Relaxed structures from a DFT study of Cl on O's site in amorphous In-Ga oxide (In:Ga = 1:5)

They can include metastable forms and reference structures, such as a clean host or a free molecule. Learned potentials proposed many of the starting structures, and made any amorphous part.

A periodic cell (ClGa60In12O107, charge -1), relaxed in HSE06:
180
Lattice="12.9771 0 0 0 12.9771 0 0 0 12.9771" pbc="T T T"
O 6.311 3.185 0
O 4.128 4.456 0.119
Ga 2.669 8.254 0.107
Ga 8.296 9.366 0.148
O 12.316 10.103 0.099
Cl 12.269 2.213 0.241
O 11.254 5.347 0.213
Ga 11.417 7.242 0.22
Ga 12.88 4.412 0.535
In 10.79 11.512 0.478
O 2.125 12.692 0.637
Ga 5.029 5.952 0.659
O 8.457 5.677 0.799
O 5.011 12.238 0.826
O 1.581 3.368 0.854
O 3.341 6.758 0.93
Ga 2.54 5 1.045
O 10.018 8.095 1.037
O 3.988 1.704 1.148
In 7.336 12.143 1.116
Ga 9.799 4.287 1.154
O 7.503 8.18 1.399
Ga 5.597 2.525 1.549
O 1.949 9.347 1.488
O 8.976 10.641 1.477
O 12.675 7.734 1.563
O 4.757 9.493 1.641
O 7.044 1.274 1.686
Ga 0.013 9.624 1.789
O 10.777 12.936 2.045
Ga 2.551 2.43 2.053
Ga 8.982 6.933 2.078
Ga 10.438 1.962 2.242
O 12.852 4.873 2.323
O 5.642 6.384 2.32
Ga 5.962 8.273 2.31
O 0.291 11.494 2.376
Ga 1.784 12.473 2.406
O 3.258 4.05 2.668
Ga 3.261 9.748 2.678
Ga 4.863 12.374 2.67
O 6.279 3.578 2.912
O 9.738 5.35 2.92
O 11.323 10.129 2.933
Ga 0.076 6.623 2.96
Ga 9.535 9.703 3.018
O 6.505 11.565 2.951
O 3.25 11.543 3.119
O 1.841 1.171 3.252
O 1.926 6.284 3.265
Ga 11.715 11.955 3.422
O 11.849 2.072 3.547
O 9.065 8.01 3.64
O 5.009 0.889 3.679
Ga 5.885 5.168 3.73
O 9.202 2.047 3.752
In 7.17 1.86 3.853
O 0.7 8.545 4.012
In 12.392 3.978 4.146
O 6.244 8.59 4.072
O 3.561 8.71 4.165
Ga 2.687 4.845 4.268
O 12.246 6.073 4.538
Ga 2.174 7.589 4.549
O 8.814 10.637 4.484
O 7.35 5.913 4.633
Ga 7.181 11.485 4.66
O 1.398 3.591 4.813
In 9.244 4.885 4.87
O 4.439 5.204 4.852
Ga 7.665 7.731 4.862
O 10.867 12.78 4.893
Ga 10.578 1.652 4.96
O 12.928 11.368 4.977
Ga 1.488 1.744 5.051
O 7.458 0.259 5.181
Ga 12.924 9.594 5.291
Ga 4.967 9.12 5.412
Ga 4.744 1.131 5.471
O 5.852 2.582 5.477
O 10.854 3.528 5.546
O 5.814 10.763 5.628
O 2.329 6.316 5.856
O 2.982 1.352 6.029
O 11.441 8.665 5.972
O 0.064 1.194 6.053
Ga 11.686 6.823 6.103
O 8.361 3.589 6.202
Ga 12.032 12.329 6.294
O 8.083 8.588 6.391
In 9.391 10.121 6.439
O 10.107 6.003 6.534
O 5.449 7.734 6.573
O 3.64 9.985 6.556
Ga 8.226 0.568 6.845
O 9.899 1.353 6.779
In 4.363 6.021 6.802
O 4.945 0.062 6.943
Ga 6.734 3.221 6.929
O 0.856 9.558 6.939
O 11.028 10.956 7.202
Ga 10.01 3.155 7.289
Ga 4.762 11.266 7.272
O 8.237 11.776 7.286
O 12.825 6.516 7.487
O 5.748 4.588 7.71
Ga 1.581 6.093 7.741
Ga 2.482 9.273 7.731
Ga 3.313 0.836 7.895
Ga 0.04 1.522 7.944
O 7.237 1.709 7.922
O 3.011 4.826 7.942
O 12.572 12.688 8.038
O 11.879 2.985 8.066
In 6.874 8.364 8.129
In 12.077 9.399 8.09
O 2.707 7.494 8.171
Ga 9.759 5.992 8.393
O 8.083 6.668 8.447
O 5.856 10.322 8.428
O 1.783 1.809 8.531
O 3.295 12.095 8.627
O 4.507 2.041 8.661
O 9.237 4.081 8.71
Ga 7.423 11.159 8.807
O 10.732 7.914 8.859
Ga 4.056 3.779 9.035
O 8.438 9.661 9.033
In 6.779 5.431 9.402
O 5.715 7.278 9.521
O 2.897 9.552 9.519
O 11.175 5.53 9.622
O 0.347 8.601 9.576
Ga 11.918 3.868 9.678
Ga 11.901 12.266 9.714
In 6.219 1.354 9.765
O 1.005 6.147 9.755
Ga 12.239 7.023 9.779
O 11.64 10.465 10.043
O 12.788 1.034 10.128
Ga 2.095 7.86 10.07
O 7.292 12.44 10.08
Ga 2.855 11.238 10.218
O 10.268 0.1 10.276
O 5.463 4.07 10.254
Ga 1.577 2.164 10.372
In 9.859 9.058 10.456
O 0.495 3.669 10.622
O 10.728 2.909 10.675
O 2.99 3.569 10.663
Ga 9.017 3.577 10.729
O 7.788 2.17 10.814
O 8.233 5.256 10.876
O 3.24 6.582 10.922
Ga 1.862 5.079 11.02
O 1.104 11.254 10.962
Ga 4.849 7.465 11.077
Ga 8.8 12.357 11.135
Ga 11.354 1.324 11.29
Ga 0 9.615 11.32
O 2.195 0.848 11.455
O 4.919 1.426 11.49
O 11.617 7.914 11.464
O 3.976 11.603 11.631
O 8.445 8.126 11.715
Ga 4.804 3.282 11.802
O 1.439 8.464 11.795
O 9.451 10.72 11.848
O 4.242 8.869 12.134
Ga 7.914 6.432 12.229
Ga 0.926 12.655 12.184
O 12.037 12.707 12.209
O 6.022 6.585 12.26
Ga 3.79 0.332 12.581
O 8.503 0.259 12.725
Ga 7.793 2.056 12.746
O 9.158 3.259 12.68
O 1.19 5.529 12.704
Ga 4.986 10.488 12.812
O 6.825 10.533 12.771
